Relaxed structures: R-3m Bi4Te3(10-11) on P4/nmm PrOCl(001)

2 cells of Bi4Te3(10-11) on 8 of PrOCl(001), with [1-210] along [120]; the film is strained by +3.6% and +0.4% in the plane and −1.1% along its normal. The learned potential PET-MAD placed the film on the substrate, for up to three pairs of terminations. DFT then relaxed up to 6 Å on each side of the interface, with the rest of the substrate held and the rest of the film rigid, and the same atoms of each slab alone.

The strained slab of R-3m Bi4Te3(10-11) alone (48 Bi and 36 Te atoms), relaxed in r2SCAN+rVV10:
84
Lattice="4.0679 8.1358 0 -12.2037 8.1358 0 0 0 38.4" pbc="T T F"
Te -4.964 4.106 7.626
Te -2.93 8.174 7.625
Bi -5.395 6.877 8.622
Bi -3.361 10.945 8.622
Bi 0.351 4.288 9.354
Bi 2.385 8.356 9.354
Te -8.583 5.888 9.71
Te -6.549 9.956 9.71
Bi -2.312 3.079 10.219
Bi -0.278 7.147 10.219
Bi -9.257 8.797 10.812
Bi -7.223 12.865 10.812
Te -4.331 6.362 11.35
Te -2.297 10.43 11.35
Te -10.068 11.688 11.758
Te -8.034 15.757 11.758
Bi -7.011 5.16 12.315
Bi -4.977 9.228 12.314
Bi -1.405 2.622 13.102
Bi 0.629 6.69 13.102
Te -7.862 8.147 13.496
Te -5.828 12.215 13.496
Bi -2.038 5.48 14.04
Bi -0.004 9.548 14.04
Bi -8.776 11.047 14.566
Bi -6.742 15.115 14.566
Te -5.655 4.557 15.128
Te -3.621 8.625 15.128
Te 0.796 1.704 15.664
Te 2.83 5.772 15.664
Bi -6.259 7.404 16.22
Bi -4.225 11.472 16.22
Bi -0.796 4.854 16.752
Bi 1.238 8.922 16.752
Te -9.2 6.262 17.297
Te -7.166 10.33 17.297
Bi -3.376 3.594 17.841
Bi -1.342 7.662 17.841
Bi -10.114 9.161 18.367
Bi -8.08 13.229 18.367
Te -4.96 6.739 18.929
Te -2.926 10.807 18.929
Te 1.492 3.887 19.465
Te 3.526 7.955 19.465
Bi -7.598 5.518 20.021
Bi -5.564 9.586 20.021
Bi -2.135 2.968 20.553
Bi -0.101 7.036 20.553
Te -8.505 8.444 21.098
Te -6.471 12.512 21.098
Bi -2.68 5.776 21.642
Bi -0.647 9.844 21.642
Bi -9.419 11.344 22.168
Bi -7.385 15.412 22.168
Te -6.298 4.854 22.73
Te -4.264 8.921 22.73
Te 0.153 2.001 23.266
Te 2.187 6.069 23.266
Bi -6.902 7.701 23.822
Bi -4.868 11.768 23.822
Bi -1.439 5.151 24.354
Bi 0.595 9.219 24.354
Te -7.809 10.626 24.899
Te -5.775 14.694 24.899
Bi -4.077 3.929 25.298
Bi -2.043 7.997 25.298
Bi -10.68 9.521 26.057
Bi -8.646 13.589 26.057
Te -5.59 7.064 26.561
Te -3.556 11.132 26.561
Te 0.87 4.261 27.025
Te 2.904 8.329 27.025
Bi -8.442 5.896 27.605
Bi -6.408 9.964 27.605
Bi -3.153 3.475 28.17
Bi -1.119 7.543 28.17
Te -9.082 8.789 28.658
Te -7.048 12.856 28.658
Bi -3.832 6.359 28.957
Bi -1.798 10.427 28.957
Bi -10.306 11.911 29.779
Bi -8.272 15.979 29.779
Te -0.552 2.468 30.778
Te 1.482 6.536 30.778
